Relaxed structures from a DFT study of an adlayer of PF3 on Si-terminated PtSi(011) (axes b < a < c)

They can include metastable forms and reference structures, such as a clean host or a free molecule. Learned potentials proposed many of the starting structures, and made any amorphous part.

A slab (F15P5Pt48Si48), relaxed in rev-vdW-DF2 with the first 48 atoms held:
116
Lattice="13.2958 0 0 -5.9615 11.8844 0 0 0 25" pbc="T T F"
Si 6.135 1.099 6
Si 12.101 1.52 6
Si 1.321 4.07 6
Si 7.286 4.491 6
Si -3.494 7.041 6
Si 2.472 7.462 6
Si 4.988 10.012 6
Si -2.342 10.433 6
Pt 3.877 0.831 6.859
Pt 8.06 2.352 6.859
Pt -0.938 3.802 6.859
Pt 3.245 5.323 6.859
Pt 7.544 6.773 6.859
Pt -1.569 8.294 6.859
Pt 2.729 9.744 6.859
Pt 6.912 11.265 6.859
Pt 10.164 0.376 7.21
Pt 1.167 1.826 7.21
Pt 5.35 3.347 7.21
Pt 9.648 4.797 7.21
Pt 0.535 6.318 7.21
Pt 4.834 7.768 7.21
Pt -4.279 9.289 7.21
Pt 0.019 10.739 7.21
Si 7.906 0.108 8.069
Si 10.422 2.658 8.069
Si 3.091 3.079 8.069
Si 5.607 5.629 8.069
Si -1.723 6.051 8.069
Si 0.793 8.601 8.069
Si 6.758 9.022 8.069
Si -4.021 11.572 8.069
Si 4.608 0.151 9.099
Si 7.124 2.701 9.099
Si -0.206 3.122 9.099
Si 2.31 5.672 9.099
Si 8.275 6.093 9.099
Si -2.505 8.643 9.099
Si 3.461 9.065 9.099
Si 5.977 11.615 9.099
Pt 0.567 0.984 9.958
Pt 4.866 2.433 9.958
Pt 9.049 3.955 9.958
Pt 0.051 5.405 9.958
Pt 4.234 6.926 9.958
Pt 8.533 8.376 9.958
Pt -0.58 9.897 9.958
Pt 3.719 11.347 9.958
Pt 6.369 4.928 10.238
Pt -2.678 6.441 10.241
Pt 6.962 0.491 10.299
Pt 11.147 1.972 10.262
Pt 2.143 3.442 10.259
Pt 1.538 7.892 10.275
Pt 5.808 9.394 10.288
Pt -3.299 10.875 10.266
Si -1.938 4.274 11.042
Si 2.866 1.288 11.109
Si 4.13 4.598 11.098
Si 6.551 7.236 11.079
Si -0.684 7.571 11.111
Si 1.746 10.212 11.093
Si 7.771 10.559 11.246
Si 8.906 1.675 11.261
Si 9.217 7.633 12.247
Si 4.454 10.537 12.239
Si -0.375 1.154 12.289
Si 5.601 1.65 12.272
Si 8.082 4.168 12.296
Si 0.738 4.62 12.286
Si 3.191 7.158 12.264
Si -1.582 10.151 12.271
Pt 10.048 5.432 12.891
Pt 10.544 0.946 12.997
Pt 1.607 2.42 12.999
Pt 5.76 3.942 12.991
Pt 5.221 8.344 12.982
Pt 0.468 11.368 13.018
Pt -1.161 3.333 13.068
Pt 0.91 6.867 13.146
Pt -3.89 9.912 13.092
Pt 3.672 0.421 13.181
Pt 3.041 4.863 13.221
Pt 7.295 6.372 13.17
Pt -1.767 7.851 13.221
Pt 2.491 9.325 13.201
Pt 6.731 10.824 13.522
Pt 7.942 2.005 13.624
Si 5.014 6.111 13.927
Si 0.202 9.089 13.939
Si 2.79 11.556 14.132
Si 3.835 2.723 14.198
Si 10.051 3.338 14.244
Si -1.133 5.578 14.178
Si 7.667 8.54 14.247
Si 1.495 0.28 14.258
P 6.127 11.061 15.719
P 7.294 2.207 15.788
P 4.534 6.507 16.111
P -0.207 9.576 16.13
P -2.348 4.682 16.175
F 11.733 0.592 16.299
F 6.08 1.357 16.317
F 4.905 10.246 16.296
F 6.876 3.604 16.373
F 3.236 7.308 16.448
F -1.509 10.357 16.484
F 7.185 10.636 16.807
F 8.342 1.799 16.89
F 9.532 4.708 16.949
F 5.58 7.309 16.948
F 0.861 10.432 16.882
F -1.597 3.538 16.985
F 4.336 5.257 17.026
F -1.804 5.898 17.105
F -0.328 8.363 17.102

A slab (F15P5Pt48Si48), relaxed in rev-vdW-DF2 with the first 48 atoms held:
116
Lattice="13.2958 0 0 -5.9615 11.8844 0 0 0 25" pbc="T T F"
Si 6.135 1.099 6
Si 12.101 1.52 6
Si 1.321 4.07 6
Si 7.286 4.491 6
Si -3.494 7.041 6
Si 2.472 7.462 6
Si 4.988 10.012 6
Si -2.342 10.433 6
Pt 3.877 0.831 6.859
Pt 8.06 2.352 6.859
Pt -0.938 3.802 6.859
Pt 3.245 5.323 6.859
Pt 7.544 6.773 6.859
Pt -1.569 8.294 6.859
Pt 2.729 9.744 6.859
Pt 6.912 11.265 6.859
Pt 10.164 0.376 7.21
Pt 1.167 1.826 7.21
Pt 5.35 3.347 7.21
Pt 9.648 4.797 7.21
Pt 0.535 6.318 7.21
Pt 4.834 7.768 7.21
Pt -4.279 9.289 7.21
Pt 0.019 10.739 7.21
Si 7.906 0.108 8.069
Si 10.422 2.658 8.069
Si 3.091 3.079 8.069
Si 5.607 5.629 8.069
Si -1.723 6.051 8.069
Si 0.793 8.601 8.069
Si 6.758 9.022 8.069
Si -4.021 11.572 8.069
Si 4.608 0.151 9.099
Si 7.124 2.701 9.099
Si -0.206 3.122 9.099
Si 2.31 5.672 9.099
Si 8.275 6.093 9.099
Si -2.505 8.643 9.099
Si 3.461 9.065 9.099
Si 5.977 11.615 9.099
Pt 0.567 0.984 9.958
Pt 4.866 2.433 9.958
Pt 9.049 3.955 9.958
Pt 0.051 5.405 9.958
Pt 4.234 6.926 9.958
Pt 8.533 8.376 9.958
Pt -0.58 9.897 9.958
Pt 3.719 11.347 9.958
Pt 2.122 3.442 10.249
Pt 1.574 7.92 10.244
Pt 6.946 0.457 10.278
Pt 11.193 1.981 10.304
Pt 6.362 4.934 10.278
Pt -2.653 6.374 10.277
Pt 5.791 9.375 10.266
Pt -3.274 10.88 10.271
Si 2.839 1.295 11.095
Si 8.935 1.672 11.098
Si 4.107 4.634 11.091
Si 6.5 7.235 11.111
Si -0.687 7.604 11.051
Si 1.694 10.206 11.11
Si 7.76 10.594 11.103
Si -1.922 4.241 11.279
Si 9.197 7.553 12.233
Si -0.462 1.283 12.283
Si 5.571 1.604 12.255
Si 8.076 4.21 12.254
Si 0.698 4.619 12.306
Si 3.285 7.174 12.282
Si -1.55 10.14 12.28
Si 4.411 10.559 12.27
Pt 0.944 6.939 12.9
Pt 10.536 1.033 13.037
Pt 1.53 2.439 13.007
Pt 5.759 3.941 13.027
Pt -3.906 9.912 13.005
Pt 10.024 5.379 13.08
Pt -1.843 7.877 13.099
Pt 5.207 8.386 13.096
Pt 0.361 11.318 13.148
Pt 3.582 0.421 13.211
Pt 7.827 1.935 13.209
Pt 3.036 4.902 13.203
Pt 7.24 6.367 13.225
Pt 2.43 9.352 13.215
Pt 6.675 10.89 13.229
Pt -1.191 3.516 13.634
Si 3.822 2.746 13.916
Si 7.484 8.709 13.919
Si 2.663 11.658 13.946
Si 1.319 0.166 14.165
Si 9.635 3.234 14.241
Si 4.965 6.103 14.203
Si 0.146 8.909 14.201
Si -0.926 5.997 14.267
P -0.692 3.004 15.785
P 4.428 2.503 16.094
P 8.01 8.413 16.117
P 3.282 11.479 16.135
P -0.05 7.385 16.191
F 12.408 1.527 16.297
F 5.703 1.657 16.411
F 0.748 3.257 16.36
F 9.105 7.366 16.473
F 4.529 10.611 16.495
F 9.587 0.915 16.897
F -1.517 3.732 16.912
F 4.732 3.786 16.931
F -4.782 9.644 16.935
F 3.394 1.796 17.029
F 0.507 6.09 16.984
F -1.369 7.655 17.045
F 6.841 7.924 17.031
F 0.917 8.346 17.076
F 2.226 10.871 17.108

A slab (F15P5Pt48Si48), relaxed in rev-vdW-DF2 with the first 48 atoms held:
116
Lattice="13.2958 0 0 -5.9615 11.8844 0 0 0 25" pbc="T T F"
Si 6.135 1.099 6
Si 12.101 1.52 6
Si 1.321 4.07 6
Si 7.286 4.491 6
Si -3.494 7.041 6
Si 2.472 7.462 6
Si 4.988 10.012 6
Si -2.342 10.433 6
Pt 3.877 0.831 6.859
Pt 8.06 2.352 6.859
Pt -0.938 3.802 6.859
Pt 3.245 5.323 6.859
Pt 7.544 6.773 6.859
Pt -1.569 8.294 6.859
Pt 2.729 9.744 6.859
Pt 6.912 11.265 6.859
Pt 10.164 0.376 7.21
Pt 1.167 1.826 7.21
Pt 5.35 3.347 7.21
Pt 9.648 4.797 7.21
Pt 0.535 6.318 7.21
Pt 4.834 7.768 7.21
Pt -4.279 9.289 7.21
Pt 0.019 10.739 7.21
Si 7.906 0.108 8.069
Si 10.422 2.658 8.069
Si 3.091 3.079 8.069
Si 5.607 5.629 8.069
Si -1.723 6.051 8.069
Si 0.793 8.601 8.069
Si 6.758 9.022 8.069
Si -4.021 11.572 8.069
Si 4.608 0.151 9.099
Si 7.124 2.701 9.099
Si -0.206 3.122 9.099
Si 2.31 5.672 9.099
Si 8.275 6.093 9.099
Si -2.505 8.643 9.099
Si 3.461 9.065 9.099
Si 5.977 11.615 9.099
Pt 0.567 0.984 9.958
Pt 4.866 2.433 9.958
Pt 9.049 3.955 9.958
Pt 0.051 5.405 9.958
Pt 4.234 6.926 9.958
Pt 8.533 8.376 9.958
Pt -0.58 9.897 9.958
Pt 3.719 11.347 9.958
Pt 2.122 3.442 10.249
Pt 1.574 7.92 10.244
Pt 6.946 0.456 10.278
Pt 11.193 1.981 10.304
Pt 6.362 4.934 10.278
Pt -2.653 6.374 10.277
Pt 5.791 9.375 10.266
Pt -3.274 10.88 10.271
Si 2.839 1.295 11.095
Si 8.935 1.672 11.098
Si 4.107 4.634 11.091
Si 6.5 7.235 11.111
Si -0.687 7.603 11.051
Si 1.694 10.206 11.11
Si 7.76 10.593 11.103
Si -1.921 4.241 11.279
Si 9.197 7.553 12.233
Si -0.462 1.282 12.283
Si 5.572 1.603 12.255
Si 8.076 4.21 12.254
Si 0.698 4.618 12.306
Si 3.285 7.173 12.282
Si -1.55 10.139 12.28
Si 4.412 10.559 12.27
Pt 0.944 6.939 12.899
Pt 10.537 1.032 13.037
Pt 1.53 2.438 13.007
Pt 5.76 3.94 13.027
Pt -3.906 9.911 13.005
Pt 10.025 5.378 13.08
Pt -1.843 7.876 13.099
Pt 5.208 8.385 13.097
Pt 0.362 11.317 13.148
Pt 3.582 0.42 13.21
Pt 7.828 1.934 13.209
Pt 3.036 4.901 13.203
Pt 7.24 6.366 13.225
Pt 2.431 9.352 13.215
Pt 6.676 10.89 13.229
Pt -1.19 3.516 13.634
Si 3.823 2.745 13.915
Si 7.484 8.709 13.919
Si 2.664 11.658 13.946
Si 1.32 0.165 14.166
Si 9.635 3.233 14.241
Si 4.965 6.102 14.203
Si 0.146 8.908 14.201
Si -0.925 5.997 14.267
P -0.691 3.003 15.785
P 4.433 2.496 16.092
P 8.015 8.409 16.116
P 3.284 11.478 16.134
P -0.046 7.383 16.189
F 12.408 1.525 16.296
F 5.708 1.648 16.404
F 0.75 3.254 16.36
F 9.113 7.365 16.468
F 4.534 10.612 16.494
F 9.588 0.915 16.896
F -1.514 3.731 16.913
F 4.741 3.777 16.931
F -4.78 9.641 16.934
F 3.4 1.788 17.027
F 0.515 6.086 16.978
F -1.362 7.65 17.048
F 6.849 7.916 17.032
F 0.924 8.342 17.073
F 2.23 10.868 17.108

A slab (F18P6Pt48Si48), relaxed in rev-vdW-DF2 with the first 48 atoms held:
120
Lattice="13.2958 0 0 -5.9615 11.8844 0 0 0 25" pbc="T T F"
Si 6.135 1.099 6
Si 12.101 1.52 6
Si 1.321 4.07 6
Si 7.286 4.491 6
Si -3.494 7.041 6
Si 2.472 7.462 6
Si 4.988 10.012 6
Si -2.342 10.433 6
Pt 3.877 0.831 6.859
Pt 8.06 2.352 6.859
Pt -0.938 3.802 6.859
Pt 3.245 5.323 6.859
Pt 7.544 6.773 6.859
Pt -1.569 8.294 6.859
Pt 2.729 9.744 6.859
Pt 6.912 11.265 6.859
Pt 10.164 0.376 7.21
Pt 1.167 1.826 7.21
Pt 5.35 3.347 7.21
Pt 9.648 4.797 7.21
Pt 0.535 6.318 7.21
Pt 4.834 7.768 7.21
Pt -4.279 9.289 7.21
Pt 0.019 10.739 7.21
Si 7.906 0.108 8.069
Si 10.422 2.658 8.069
Si 3.091 3.079 8.069
Si 5.607 5.629 8.069
Si -1.723 6.051 8.069
Si 0.793 8.601 8.069
Si 6.758 9.022 8.069
Si -4.021 11.572 8.069
Si 4.608 0.151 9.099
Si 7.124 2.701 9.099
Si -0.206 3.122 9.099
Si 2.31 5.672 9.099
Si 8.275 6.093 9.099
Si -2.505 8.643 9.099
Si 3.461 9.065 9.099
Si 5.977 11.615 9.099
Pt 0.567 0.984 9.958
Pt 4.866 2.433 9.958
Pt 9.049 3.955 9.958
Pt 0.051 5.405 9.958
Pt 4.234 6.926 9.958
Pt 8.533 8.376 9.958
Pt -0.58 9.897 9.958
Pt 3.719 11.347 9.958
Pt 2.142 3.471 10.246
Pt 6.968 0.475 10.299
Pt 11.151 1.96 10.262
Pt 6.362 4.923 10.257
Pt -2.677 6.434 10.253
Pt 1.55 7.887 10.274
Pt 5.818 9.421 10.323
Pt -3.304 10.875 10.288
Si 2.888 1.301 11.046
Si -1.946 4.269 11.028
Si 4.136 4.612 11.133
Si 6.509 7.242 11.064
Si -0.67 7.564 11.112
Si 1.764 10.195 11.093
Si 8.911 1.665 11.256
Si 7.751 10.611 11.277
Si 9.236 7.58 12.241
Si -0.39 1.138 12.298
Si 5.614 1.599 12.263
Si 8.065 4.14 12.305
Si 0.744 4.619 12.275
Si 3.278 7.112 12.304
Si -1.57 10.076 12.251
Si 4.479 10.519 12.25
Pt 1.588 2.412 12.883
Pt 10.033 5.404 12.925
Pt 10.547 0.918 13.006
Pt -1.181 3.328 13.04
Pt 5.737 3.873 13.016
Pt 0.487 11.317 13
Pt 3.669 0.345 13.079
Pt 7.215 6.31 13.136
Pt 0.944 6.848 13.13
Pt 5.257 8.376 13.091
Pt -3.924 9.861 13.075
Pt 3.069 4.852 13.237
Pt -1.752 7.814 13.233
Pt 2.526 9.277 13.192
Pt 7.944 1.979 13.62
Pt 6.797 10.96 13.75
Si 7.519 8.607 13.931
Si 0.229 9.055 13.94
Si 3.711 2.611 14.135
Si 2.777 11.513 14.118
Si -1.099 5.564 14.17
Si 4.981 6.08 14.215
Si 1.597 0.372 14.301
Si 10.063 3.312 14.259
P 7.294 2.185 15.78
P 6.099 11.303 15.858
P 8.034 7.95 16.106
P 2.557 1.745 16.193
P -2.187 4.567 16.192
P -0.103 9.393 16.175
F 5.986 1.458 16.259
F 8.559 6.505 16.338
F 11.633 0.835 16.369
F 7.024 3.607 16.385
F 4.887 10.464 16.406
F -1.51 9.875 16.632
F -1.034 3.686 16.828
F 8.268 1.634 16.885
F -4.219 8.766 16.928
F 0.813 10.417 16.915
F 3.303 0.582 16.985
F 1.172 1.81 17.005
F -1.977 5.934 17.039
F 7.13 10.95 17.004
F 3.175 2.945 17.089
F 6.81 7.956 17.076
F 0.077 8.136 17.078
F 9.948 4.098 17.225

A slab (F18P6Pt48Si48), relaxed in rev-vdW-DF2 with the first 48 atoms held:
120
Lattice="13.2958 0 0 -5.9615 11.8844 0 0 0 25" pbc="T T F"
Si 6.135 1.099 6
Si 12.101 1.52 6
Si 1.321 4.07 6
Si 7.286 4.491 6
Si -3.494 7.041 6
Si 2.472 7.462 6
Si 4.988 10.012 6
Si -2.342 10.433 6
Pt 3.877 0.831 6.859
Pt 8.06 2.352 6.859
Pt -0.938 3.802 6.859
Pt 3.245 5.323 6.859
Pt 7.544 6.773 6.859
Pt -1.569 8.294 6.859
Pt 2.729 9.744 6.859
Pt 6.912 11.265 6.859
Pt 10.164 0.376 7.21
Pt 1.167 1.826 7.21
Pt 5.35 3.347 7.21
Pt 9.648 4.797 7.21
Pt 0.535 6.318 7.21
Pt 4.834 7.768 7.21
Pt -4.279 9.289 7.21
Pt 0.019 10.739 7.21
Si 7.906 0.108 8.069
Si 10.422 2.658 8.069
Si 3.091 3.079 8.069
Si 5.607 5.629 8.069
Si -1.723 6.051 8.069
Si 0.793 8.601 8.069
Si 6.758 9.022 8.069
Si -4.021 11.572 8.069
Si 4.608 0.151 9.099
Si 7.124 2.701 9.099
Si -0.206 3.122 9.099
Si 2.31 5.672 9.099
Si 8.275 6.093 9.099
Si -2.505 8.643 9.099
Si 3.461 9.065 9.099
Si 5.977 11.615 9.099
Pt 0.567 0.984 9.958
Pt 4.866 2.433 9.958
Pt 9.049 3.955 9.958
Pt 0.051 5.405 9.958
Pt 4.234 6.926 9.958
Pt 8.533 8.376 9.958
Pt -0.58 9.897 9.958
Pt 3.719 11.347 9.958
Pt 2.141 3.468 10.242
Pt -2.681 6.443 10.244
Pt 6.965 0.485 10.3
Pt 11.148 1.966 10.264
Pt 6.361 4.919 10.264
Pt 1.541 7.887 10.271
Pt 5.812 9.4 10.301
Pt -3.309 10.875 10.276
Si 2.885 1.296 11.047
Si -1.949 4.276 11.034
Si 4.131 4.601 11.105
Si 6.546 7.24 11.087
Si -0.681 7.567 11.108
Si 1.755 10.204 11.094
Si 8.904 1.672 11.259
Si 7.761 10.565 11.279
Si -1.589 10.095 12.249
Si -0.409 1.147 12.292
Si 5.602 1.62 12.267
Si 8.048 4.153 12.304
Si 0.712 4.634 12.276
Si 3.21 7.15 12.273
Si 9.206 7.626 12.252
Si 4.467 10.532 12.255
Pt 1.569 2.425 12.875
Pt 10.017 5.421 12.891
Pt 10.53 0.937 13.003
Pt 5.253 8.368 13.026
Pt 0.476 11.331 13.003
Pt 3.676 0.371 13.087
Pt -1.2 3.34 13.06
Pt 5.734 3.883 13.052
Pt 0.916 6.861 13.149
Pt -3.917 9.882 13.099
Pt 3.039 4.854 13.22
Pt 7.277 6.354 13.179
Pt -1.768 7.824 13.217
Pt 2.504 9.303 13.203
Pt 7.929 1.984 13.622
Pt 6.772 10.893 13.627
Si 5.003 6.094 13.939
Si 0.202 9.074 13.938
Si 2.78 11.534 14.146
Si 1.565 0.345 14.249
Si 3.659 2.616 14.17
Si -1.144 5.566 14.182
Si 7.626 8.543 14.236
Si 10.028 3.332 14.256
P 7.238 2.18 15.774
P 6.127 11.117 15.791
P 4.581 6.581 16.129
F 5.977 1.363 16.242
P 2.451 1.705 16.176
P 10.892 4.715 16.172
P -0.162 9.377 16.18
F 11.635 0.625 16.348
F 4.943 10.237 16.346
F 6.844 3.58 16.364
F 3.289 7.392 16.459
F -1.588 9.797 16.636
F 8.234 1.723 16.902
F 1.021 1.87 16.885
F 5.65 7.407 16.91
F 0.714 10.431 16.927
F 7.195 10.761 16.891
F 3.086 0.499 17.004
F -1.559 3.675 17.019
F 9.49 4.625 16.972
F -1.994 6.033 17.027
F 3.093 2.846 17.138
F 4.404 5.367 17.088
F 0.078 8.121 17.069

A slab (F18P6Pt48Si48), relaxed in rev-vdW-DF2 with the first 48 atoms held:
120
Lattice="13.2958 0 0 -5.9615 11.8844 0 0 0 25" pbc="T T F"
Si 6.135 1.099 6
Si 12.101 1.52 6
Si 1.321 4.07 6
Si 7.286 4.491 6
Si -3.494 7.041 6
Si 2.472 7.462 6
Si 4.988 10.012 6
Si -2.342 10.433 6
Pt 3.877 0.831 6.859
Pt 8.06 2.352 6.859
Pt -0.938 3.802 6.859
Pt 3.245 5.323 6.859
Pt 7.544 6.773 6.859
Pt -1.569 8.294 6.859
Pt 2.729 9.744 6.859
Pt 6.912 11.265 6.859
Pt 10.164 0.376 7.21
Pt 1.167 1.826 7.21
Pt 5.35 3.347 7.21
Pt 9.648 4.797 7.21
Pt 0.535 6.318 7.21
Pt 4.834 7.768 7.21
Pt -4.279 9.289 7.21
Pt 0.019 10.739 7.21
Si 7.906 0.108 8.069
Si 10.422 2.658 8.069
Si 3.091 3.079 8.069
Si 5.607 5.629 8.069
Si -1.723 6.051 8.069
Si 0.793 8.601 8.069
Si 6.758 9.022 8.069
Si -4.021 11.572 8.069
Si 4.608 0.151 9.099
Si 7.124 2.701 9.099
Si -0.206 3.122 9.099
Si 2.31 5.672 9.099
Si 8.275 6.093 9.099
Si -2.505 8.643 9.099
Si 3.461 9.065 9.099
Si 5.977 11.615 9.099
Pt 0.567 0.984 9.958
Pt 4.866 2.433 9.958
Pt 9.049 3.955 9.958
Pt 0.051 5.405 9.958
Pt 4.234 6.926 9.958
Pt 8.533 8.376 9.958
Pt -0.58 9.897 9.958
Pt 3.719 11.347 9.958
Pt 11.195 1.983 10.242
Pt -3.241 10.892 10.245
Pt 6.963 0.433 10.276
Pt 2.118 3.428 10.271
Pt 6.366 4.958 10.3
Pt -2.696 6.406 10.264
Pt 1.556 7.924 10.301
Pt 5.814 9.361 10.264
Si 8.92 1.674 11.047
Si 7.789 10.574 11.034
Si 2.828 1.298 11.109
Si -1.981 4.27 11.105
Si 4.093 4.658 11.094
Si -0.704 7.612 11.087
Si 6.557 7.223 11.259
Si 1.722 10.189 11.279
Si 5.495 1.62 12.249
Si -0.418 1.229 12.276
Si 7.992 4.248 12.267
Si 0.711 4.59 12.273
Si 3.17 7.229 12.255
Si 9.159 7.571 12.304
Si -1.552 10.163 12.252
Si 4.302 10.548 12.292
Pt 10.52 1.005 12.876
Pt -3.887 9.899 12.891
Pt 5.674 4.02 13.003
Pt 0.883 6.962 13.026
Pt 5.171 8.347 13.003
Pt 7.739 1.966 13.086
Pt 1.481 2.41 13.149
Pt 9.955 5.38 13.052
Pt 6.616 10.824 13.06
Pt 0.387 11.329 13.099
Pt 3.545 0.442 13.218
Pt -1.265 3.408 13.221
Pt 2.951 4.923 13.203
Pt -1.825 7.868 13.179
Pt 7.273 6.492 13.622
Pt 2.459 9.452 13.627
Si 3.78 2.763 13.938
Si -1.037 5.719 13.939
Si 4.822 6.171 14.144
Si 8.662 0.068 14.249
Si 9.752 2.959 14.17
Si -0.024 9.161 14.236
Si -4.713 11.872 14.183
Si 7.537 8.972 14.255
P 7.755 5.961 15.775
P 2.95 8.979 15.792
P -0.415 5.56 16.13
P 9.473 1.474 16.178
P 4.203 2.581 16.183
F 7.588 4.467 16.242
P -4.916 10.365 16.174
F 2.695 7.527 16.348
F 4.399 9.199 16.346
F 9.181 6.236 16.368
F 0.889 4.768 16.461
F 5.216 1.498 16.65
F 10.263 0.272 16.891
F 4.745 3.84 16.929
F 6.897 6.645 16.902
F -0.156 6.886 16.911
F 2.154 9.775 16.891
F 8.107 1.498 17
F -4.383 9.071 16.983
F 7.069 10.666 17.013
F -3.917 11.318 17.029
F 2.968 2.233 17.065
F 10.198 2.563 17.141
F -1.421 4.857 17.088

A slab (F18P6Pt48Si48), relaxed in rev-vdW-DF2 with the first 48 atoms held:
120
Lattice="13.2958 0 0 -5.9615 11.8844 0 0 0 25" pbc="T T F"
Si 6.135 1.099 6
Si 12.101 1.52 6
Si 1.321 4.07 6
Si 7.286 4.491 6
Si -3.494 7.041 6
Si 2.472 7.462 6
Si 4.988 10.012 6
Si -2.342 10.433 6
Pt 3.877 0.831 6.859
Pt 8.06 2.352 6.859
Pt -0.938 3.802 6.859
Pt 3.245 5.323 6.859
Pt 7.544 6.773 6.859
Pt -1.569 8.294 6.859
Pt 2.729 9.744 6.859
Pt 6.912 11.265 6.859
Pt 10.164 0.376 7.21
Pt 1.167 1.826 7.21
Pt 5.35 3.347 7.21
Pt 9.648 4.797 7.21
Pt 0.535 6.318 7.21
Pt 4.834 7.768 7.21
Pt -4.279 9.289 7.21
Pt 0.019 10.739 7.21
Si 7.906 0.108 8.069
Si 10.422 2.658 8.069
Si 3.091 3.079 8.069
Si 5.607 5.629 8.069
Si -1.723 6.051 8.069
Si 0.793 8.601 8.069
Si 6.758 9.022 8.069
Si -4.021 11.572 8.069
Si 4.608 0.151 9.099
Si 7.124 2.701 9.099
Si -0.206 3.122 9.099
Si 2.31 5.672 9.099
Si 8.275 6.093 9.099
Si -2.505 8.643 9.099
Si 3.461 9.065 9.099
Si 5.977 11.615 9.099
Pt 0.567 0.984 9.958
Pt 4.866 2.433 9.958
Pt 9.049 3.955 9.958
Pt 0.051 5.405 9.958
Pt 4.234 6.926 9.958
Pt 8.533 8.376 9.958
Pt -0.58 9.897 9.958
Pt 3.719 11.347 9.958
Pt 2.141 3.468 10.242
Pt -2.681 6.443 10.245
Pt 6.965 0.485 10.3
Pt 11.148 1.966 10.264
Pt 6.361 4.919 10.264
Pt 1.541 7.887 10.271
Pt 5.812 9.4 10.301
Pt -3.309 10.875 10.276
Si 2.885 1.296 11.047
Si -1.949 4.276 11.034
Si 4.131 4.601 11.105
Si 6.546 7.24 11.087
Si -0.681 7.567 11.108
Si 1.755 10.203 11.094
Si 8.904 1.672 11.259
Si 7.761 10.564 11.279
Si -1.589 10.094 12.249
Si -0.409 1.147 12.292
Si 5.602 1.62 12.267
Si 8.048 4.153 12.304
Si 0.712 4.634 12.276
Si 3.21 7.15 12.274
Si 9.206 7.626 12.252
Si 4.467 10.531 12.255
Pt 1.569 2.425 12.876
Pt 10.018 5.421 12.892
Pt 10.53 0.936 13.003
Pt 5.253 8.368 13.026
Pt 0.475 11.331 13.003
Pt 3.675 0.371 13.086
Pt -1.199 3.339 13.059
Pt 5.734 3.883 13.052
Pt 0.916 6.861 13.149
Pt -3.917 9.882 13.1
Pt 3.039 4.854 13.22
Pt 7.277 6.354 13.179
Pt -1.769 7.824 13.217
Pt 2.503 9.303 13.203
Pt 7.93 1.985 13.622
Pt 6.772 10.893 13.627
Si 5.003 6.094 13.939
Si 0.201 9.074 13.938
Si 2.779 11.534 14.145
Si 1.565 0.345 14.249
Si 3.66 2.616 14.17
Si -1.144 5.567 14.182
Si 7.625 8.543 14.236
Si 10.029 3.332 14.256
P 7.239 2.181 15.775
P 6.129 11.119 15.792
P 4.575 6.583 16.127
F 5.977 1.368 16.243
P 2.461 1.697 16.179
P 10.9 4.709 16.175
P -0.165 9.368 16.181
F 11.641 0.629 16.346
F 4.945 10.243 16.349
F 6.85 3.583 16.366
F 3.282 7.395 16.453
F -1.596 9.767 16.641
F 8.234 1.721 16.902
F 1.035 1.856 16.899
F 5.642 7.409 16.91
F 0.698 10.43 16.932
F 7.198 10.763 16.891
F 3.101 0.486 16.995
F -1.533 3.673 17.01
F 9.509 4.599 16.989
F -1.992 6.03 17.029
F 3.11 2.832 17.143
F 4.393 5.37 17.087
F 0.091 8.112 17.066
